Relaxed structures: Fm-3m Al(100) on F-43m ZrCoBi(100)

5 cells of Al(100) on 2 of ZrCoBi(100), with [031] along [001]; the film is strained by −1.9% and −1.9% in the plane and +2.3% along its normal. The learned potential PET-MAD placed the film on the substrate, for up to three pairs of terminations. DFT then relaxed up to 6 Å on each side of the interface, with the rest of the substrate held and the rest of the film rigid, and the same atoms of each slab alone.

The interface (Al30Bi16Co16Zr16), relaxed in r2SCAN+rVV10:
78
Lattice="4.361 4.361 0 -4.361 4.361 0 0 0 50.4" pbc="T T F"
Co 0.001 6.55 7.332
Bi 0.001 0.213 8.32
Bi 0.002 4.162 8.321
Zr -1.974 6.549 8.672
Zr 1.978 6.55 8.671
Co -2.178 4.366 10.076
Co 2.185 4.367 10.077
Zr 0.001 4.372 11.538
Zr 0 8.719 11.535
Bi -2.176 2.185 11.642
Bi 2.175 2.185 11.642
Co 0 2.18 13.132
Co 0 6.542 13.132
Bi 0 0 14.674
Zr -2.18 2.18 14.674
Zr 2.18 2.18 14.674
Bi 0 4.361 14.674
Co -2.18 4.361 16.216
Co 2.18 4.361 16.216
Zr 0 0 17.758
Bi -2.18 2.18 17.758
Bi 2.18 2.18 17.758
Zr 0 4.361 17.758
Co 0 2.18 19.3
Co 0 6.542 19.3
Bi 0 0 20.842
Zr -2.18 2.18 20.842
Zr 2.18 2.18 20.842
Bi 0 4.361 20.842
Co -2.18 4.361 22.383
Co 2.18 4.361 22.383
Zr 0 0 23.925
Bi -2.18 2.18 23.925
Bi 2.18 2.18 23.925
Zr 0 4.361 23.925
Co 0 2.18 25.467
Co 0 6.542 25.467
Zr 2.177 2.179 26.97
Bi -0.001 4.364 27.039
Bi 4.356 4.357 27.039
Zr 2.179 6.542 26.968
Co -2.184 4.36 28.535
Co 2.176 4.359 28.559
Bi 2.111 2.142 30.018
Bi -2.133 2.215 30.015
Zr 0.045 4.49 30.209
Zr -0.065 8.589 30.207
Co -0.014 2.177 31.568
Al -0.018 6.537 32.73
Al 1.698 3.109 32.923
Al -0.894 3.929 32.949
Al 2.626 5.605 32.919
Al -3.504 4.784 32.95
Al -2.643 3.022 34.909
Al -1.758 5.691 34.91
Al -0.02 2.175 34.978
Al 3.486 3.915 34.959
Al 0.834 4.798 34.96
Al 1.719 3.052 36.977
Al -0.894 3.928 36.974
Al -3.51 4.785 36.974
Al 2.599 5.66 36.977
Al -0.022 6.537 36.98
Al -0.022 2.176 39.014
Al -2.638 3.048 39.014
Al 3.467 3.92 39.014
Al 0.85 4.792 39.014
Al -1.766 5.664 39.014
Al 1.721 3.048 41.062
Al -0.896 3.92 41.062
Al -3.512 4.792 41.062
Al 2.593 5.664 41.062
Al -0.023 6.537 41.062
Al -0.022 2.174 43.121
Al -2.639 3.046 43.121
Al 3.466 3.918 43.121
Al 0.85 4.791 43.121
Al -1.767 5.663 43.121

The strained slab of Fm-3m Al(100) alone (Al30), relaxed in r2SCAN+rVV10:
30
Lattice="4.361 4.361 0 -4.361 4.361 0 0 0 24" pbc="T T F"
Al 1.717 3.046 6.997
Al -0.899 3.918 6.997
Al -3.516 4.79 6.997
Al 2.59 5.663 6.997
Al -0.027 6.535 6.997
Al -0.027 2.174 9.015
Al -2.644 3.046 9.015
Al 3.462 3.918 9.015
Al 0.845 4.791 9.015
Al -1.772 5.663 9.015
Al 1.717 3.046 11.017
Al -0.899 3.918 11.017
Al -3.516 4.79 11.017
Al 2.589 5.663 11.017
Al -0.027 6.535 11.017
Al -0.028 2.174 13.021
Al -2.644 3.046 13.021
Al 3.461 3.918 13.021
Al 0.845 4.79 13.021
Al -1.772 5.663 13.021
Al 1.715 3.046 15.069
Al -0.901 3.918 15.069
Al -3.518 4.79 15.069
Al 2.588 5.663 15.069
Al -0.029 6.535 15.069
Al -0.028 2.172 17.127
Al -2.645 3.044 17.127
Al 3.461 3.917 17.127
Al 0.844 4.789 17.127
Al -1.772 5.661 17.127
